Relaxed crystal structures

ScTiN2 (P4/nmm), relaxed in r2SCAN:
{"group": "P4/nmm", "origin": 2, "cell": {"a": 3.086, "c": 8.712}, "sites": [["Ti", "2c", 0.25, 0.25, 0.1197], ["Sc", "2c", 0.25, 0.25, 0.6303], ["N", "2c", 0.25, 0.25, 0.3671], ["N", "2c", 0.25, 0.25, 0.8821]]}

ScTiN2 (I41/amd), relaxed in PBEsol:
{"group": "I4_1/amd", "origin": 1, "cell": {"a": 4.323, "c": 8.648}, "sites": [["Sc", "4a", 0, 0, 0], ["Ti", "4b", 0, 0, 0.5], ["N", "8e", 0, 0, 0.2546]]}

Sc3AlN (Pm-3m), relaxed in PBEsol:
{"group": "Pm-3m", "cell": {"a": 4.371}, "sites": [["Al", "1a", 0, 0, 0], ["Sc", "3c", 0, 0.5, 0.5], ["N", "1b", 0.5, 0.5, 0.5]]}

ScTiN2 (R-3m), relaxed in r2SCAN:
{"group": "R-3m", "cell": {"a": 3.081, "c": 30.163}, "sites": [["Sc", "6c", 0, 0, 0.1234], ["Ti", "6c", 0, 0, 0.3725], ["N", "3a", 0, 0, 0], ["N", "3b", 0, 0, 0.5], ["N", "6c", 0, 0, 0.2541]]}
